Relaxed structures from a DFT study of interstitial H in amorphous InGaZnO4 of low density (5.53 g/cm³)

They can include metastable forms and reference structures, such as a clean host or a free molecule. Learned potentials proposed many of the starting structures, and made any amorphous part.

A periodic cell (24 Ga, 1 H, 24 In, 96 O and 24 Zn atoms, charge -1), relaxed in HSE06:
169
Lattice="13.1141 0 0 0 13.1141 0 0 0 13.1141" pbc="T T T"
Ga 7.296 3.378 0.027
O 11.459 5.979 0.348
In 9.431 6.297 0.431
O 11.946 0.519 0.512
O 5.566 2.908 0.456
O 11.749 10.265 0.516
O 7.968 1.675 0.585
O 3.514 5.345 0.587
Zn 0.548 10.113 0.638
O 2.31 2.313 0.747
Zn 1.892 4.184 0.841
O 6.069 12.274 0.941
O 3.736 8.269 1.035
O 6.513 9.278 1.01
O 8.144 4.648 1.066
Ga 4.713 9.881 1.078
In 7.697 11.057 1.088
O 2.217 12.331 1.307
O 6.103 6.565 1.665
Ga 4.279 6.653 1.653
Ga 2.557 0.923 1.892
In 10.74 9.162 1.944
O 9.759 0.406 1.991
Zn 12.286 5.831 2.127
Zn 4.703 2.967 2.202
O 9.305 7.551 2.153
O 9.305 10.553 2.185
Ga 11.568 0.672 2.313
O 4.356 1.012 2.274
Ga 8.349 1.496 2.411
O 12.332 7.777 2.367
O 1.233 9.805 2.423
O 0.833 4.661 2.453
O 4.221 10.761 2.621
Ga 2.415 11.161 2.736
O 11.677 2.432 2.903
Ga 7.536 4.524 2.855
In 7.304 7.871 2.875
In 5.424 12.547 3.014
O 8.799 3.1 3.233
O 1.469 1.293 3.274
Zn 0.399 2.827 3.339
O 3.383 6.496 3.263
O 6.931 11.153 3.309
O 5.992 3.788 3.4
O 7.081 0.795 3.517
O 11.065 5.183 3.502
Ga 0.089 8.905 3.533
O 3.278 3.626 3.561
Ga 2.239 5.103 3.601
O 12.317 12.782 3.595
Ga 10.5 3.486 3.824
Zn 9.856 6.639 3.835
O 7.934 5.993 3.905
O 5.535 8.249 3.918
O 11.639 9.865 3.904
Zn 8.759 10.927 4.005
O 2.088 11.722 4.419
O 8.078 9.071 4.539
Ga 4.476 7.011 4.677
Ga 11.54 11.529 4.673
In 6.064 10.021 4.813
In 0.889 0.218 4.981
In 4.666 3.621 5.141
O 0.474 8.22 5.18
O 9.847 11.921 5.213
Ga 6.76 1.099 5.281
O 1.637 5.501 5.282
O 4.968 11.77 5.336
O 4.954 1.584 5.437
O 0.257 2.206 5.426
O 5.131 5.615 5.648
O 10.406 7.243 5.583
O 10.457 3.484 5.691
O 3.414 8.024 5.759
Ga 1.781 7.231 5.988
Zn 3.094 11.632 6.007
O 12.747 11.897 6.035
In 7.276 5.523 6.06
O 7.258 2.621 6.166
Zn 1.322 3.729 6.2
Zn 8.955 8.525 6.171
Zn 12.009 8.215 6.333
In 10.981 5.383 6.536
O 7.323 12.885 6.463
Zn 3.596 1.291 6.829
O 3.089 3.245 6.78
O 2.103 0.12 6.896
O 6.011 9.662 6.868
In 11.992 2.221 6.976
O 12.723 4.199 7.114
In 9.215 12.399 7.216
In 8.908 3.048 7.288
Zn 4.306 8.842 7.257
O 8.935 10.16 7.388
In 5.719 11.854 7.427
O 10.16 1.389 7.519
O 7.951 7.456 7.509
O 3.519 10.576 7.603
O 11.987 6.759 7.714
O 11.894 9.49 7.725
Ga 12.569 11.198 7.698
Zn 6.164 2.034 7.78
O 1.609 7.154 7.773
O 9.665 4.827 8.072
H 4.695 6.616 8.07
O 4.962 0.568 8.181
Zn 0.386 5.658 8.17
O 5.362 3.698 8.366
O 10.986 11.903 8.371
In 7.346 9.36 8.504
O 4.554 7.379 8.646
O 12.644 1.192 8.674
Ga 8.646 6.217 8.744
Zn 10.334 10.033 8.803
In 3.407 3.722 8.898
O 7.65 2.61 8.959
O 0.791 11.365 8.951
Ga 2.596 10.785 9.138
In 1.404 0.416 9.194
O 6.489 11.139 9.2
O 1.659 4.726 9.252
Zn 2.608 7.44 9.322
O 8.738 13.062 9.343
Zn 11.661 7.596 9.405
In 10.833 0.5 9.627
O 7.104 5.654 9.571
O 2.867 1.913 9.739
O 9.76 7.221 9.806
Ga 6.403 4.004 9.911
Zn 4.594 0.36 10.146
O 2.377 9.243 10.14
O 3.026 12.255 10.07
Zn 5.933 7.045 10.193
O 7.109 8.511 10.339
Ga 8.016 1.53 10.419
O 9.218 10.013 10.391
Zn 7.803 11.768 10.515
O 4.591 4.388 10.719
O 12.735 6.356 10.666
O 11.969 9.148 10.655
Ga 1.094 5.342 10.891
Zn 0.571 9.941 10.85
O 6.553 0.491 11.055
O 2.531 6.581 11.123
Ga 8.803 8.167 11.09
O 0.771 0.863 11.244
O 9.738 1.575 11.181
O 7.335 3.238 11.342
O 11.359 12.372 11.335
In 2.341 2.083 11.8
Ga 3.944 5.558 11.918
O 4.922 7.168 11.859
In 10.592 10.463 11.914
O 3.882 0.603 12.089
O 1.56 4.063 12.052
O 7.998 6.871 12.237
In 2.987 8.487 12.175
O 0.929 11.352 12.211
In 12.176 7.599 12.292
Zn 2.886 11.996 12.346
Ga 12.913 12.833 12.258
O 10.13 8.356 12.545
O 8.79 11.743 12.495
O 0.909 8.555 12.58
O 3.888 10.35 12.606
In 9.846 0.448 12.916
In 5.739 0.882 13.008
Zn 6.428 7.546 13.063

A periodic cell (24 Ga, 24 In, 96 O and 24 Zn atoms), relaxed in r2SCAN:
168
Lattice="13.1141 0 0 0 13.1141 0 0 0 13.1141" pbc="T T T"
Ga 7.295 3.4 0.002
O 5.564 2.922 0.429
In 9.412 6.32 0.363
O 11.458 6.034 0.487
O 11.776 9.88 0.455
O 11.987 0.428 0.577
O 7.971 1.684 0.554
O 3.556 5.299 0.634
Zn 0.594 10.03 0.681
O 2.487 2.388 0.806
Zn 1.858 4.222 0.866
O 6.065 12.336 1.011
O 8.14 4.664 1.053
O 3.771 8.218 1.089
O 6.542 9.235 1.066
Ga 4.721 9.834 1.149
In 7.679 11.075 1.126
O 2.322 12.304 1.315
O 6.162 6.492 1.71
Ga 4.318 6.603 1.718
Ga 2.557 0.919 1.906
O 9.781 0.453 2.011
Zn 4.575 3.026 2.117
In 10.737 9.153 2.088
O 9.279 7.518 2.152
O 9.347 10.612 2.199
Zn 12.269 5.848 2.254
Ga 11.609 0.719 2.354
Ga 8.361 1.545 2.382
O 4.3 1.085 2.467
O 0.797 4.705 2.474
O 1.217 9.821 2.493
O 12.275 7.755 2.622
O 4.28 10.718 2.724
O 11.695 2.517 2.833
Ga 7.449 4.568 2.813
Ga 2.463 11.148 2.764
In 7.293 7.898 2.865
O 1.258 1.2 3.119
In 5.446 12.651 3.104
O 8.783 3.167 3.196
O 5.882 3.838 3.339
O 3.443 6.432 3.343
O 6.948 11.228 3.321
Zn 0.43 2.866 3.369
O 7.122 0.915 3.578
O 3.122 3.597 3.62
Ga 2.174 5.15 3.656
Ga 0.084 8.969 3.665
Ga 10.487 3.446 3.825
O 11.14 5.184 3.833
Zn 9.891 6.684 3.799
O 12.191 12.871 3.752
O 5.506 8.21 3.908
O 7.973 5.919 4.023
O 11.613 9.937 3.978
Zn 8.743 10.953 4.021
O 2.11 11.743 4.436
O 8.041 9.104 4.477
In 5.935 10.048 4.711
Ga 4.482 7.014 4.779
Ga 11.461 11.573 4.798
In 0.873 0.217 4.971
In 4.566 3.696 5.133
Ga 6.818 1.55 5.249
O 1.577 5.565 5.337
O 0.463 8.321 5.32
O 4.981 11.879 5.32
O 9.739 11.938 5.31
O 0.328 2.241 5.395
O 10.363 7.312 5.545
O 5.023 1.741 5.585
O 10.489 3.282 5.683
O 5.261 5.608 5.674
O 3.397 8.032 5.815
O 7.351 3.254 5.904
In 7.32 5.492 6.006
Ga 1.752 7.279 6.107
Zn 8.908 8.543 6.097
Zn 3.068 11.668 6.053
O 12.731 11.888 6.11
Zn 1.303 3.784 6.246
In 11.033 5.33 6.272
Zn 11.954 8.172 6.393
O 7.333 0.405 6.683
O 3.071 3.323 6.809
O 5.965 9.731 6.777
O 2.1 0.173 6.886
Zn 3.582 1.369 6.889
In 12.057 2.135 6.959
O 12.666 4.163 7.118
In 8.934 2.869 7.198
O 7.729 7.293 7.182
O 9.102 5.005 7.326
In 9.153 12.43 7.301
Zn 4.325 8.794 7.368
O 8.882 10.084 7.371
In 5.658 11.881 7.379
O 10.225 1.308 7.562
O 3.541 10.616 7.612
O 11.829 6.636 7.702
O 11.868 9.412 7.818
Ga 12.556 11.134 7.76
O 1.441 7.193 7.874
Zn 6.242 1.76 7.964
O 4.832 0.481 8.233
Zn 0.293 5.632 8.217
O 5.386 3.437 8.426
In 7.222 9.353 8.419
O 10.957 11.833 8.413
Ga 8.515 6.296 8.592
O 12.675 1.159 8.705
O 4.463 7.53 8.738
Zn 10.264 9.977 8.814
O 7.772 2.576 8.914
In 3.415 3.765 8.926
O 0.799 11.351 8.974
O 6.548 11.2 9.115
In 1.432 0.392 9.234
Ga 2.61 10.748 9.166
O 1.589 4.677 9.269
Zn 2.66 7.421 9.308
O 7.043 5.617 9.427
Zn 11.679 7.612 9.383
O 8.769 13.037 9.386
O 9.698 7.229 9.601
In 10.89 0.44 9.675
O 2.881 1.916 9.774
Ga 6.393 3.983 9.899
Zn 5.749 7.005 10.028
Zn 4.533 0.369 10.188
O 7.096 8.362 10.159
O 2.338 9.243 10.195
O 3.011 12.207 10.155
Ga 8.076 1.527 10.439
O 9.143 9.987 10.392
Zn 7.815 11.737 10.525
O 4.606 4.411 10.707
O 12.678 6.356 10.697
O 11.959 9.134 10.676
Ga 1.064 5.351 10.913
Zn 0.577 9.898 10.887
O 6.589 0.486 11.027
Ga 8.741 8.081 10.994
O 2.525 6.537 11.149
O 9.793 1.558 11.206
O 0.79 0.84 11.304
O 7.371 3.236 11.306
O 11.367 12.311 11.41
In 2.358 2.101 11.843
Ga 3.948 5.552 11.946
O 4.934 7.158 11.867
In 10.549 10.381 11.92
O 3.9 0.595 12.121
O 1.505 4.058 12.096
O 7.925 6.767 12.146
In 3.043 8.456 12.171
O 0.936 11.29 12.284
Ga 12.951 12.782 12.304
In 12.178 7.639 12.358
O 10.036 8.235 12.412
Zn 2.916 11.96 12.369
O 8.783 11.712 12.514
O 0.974 8.491 12.635
O 3.936 10.327 12.667
In 9.887 0.405 12.941
In 5.792 0.891 12.977
Zn 6.425 7.482 13.061
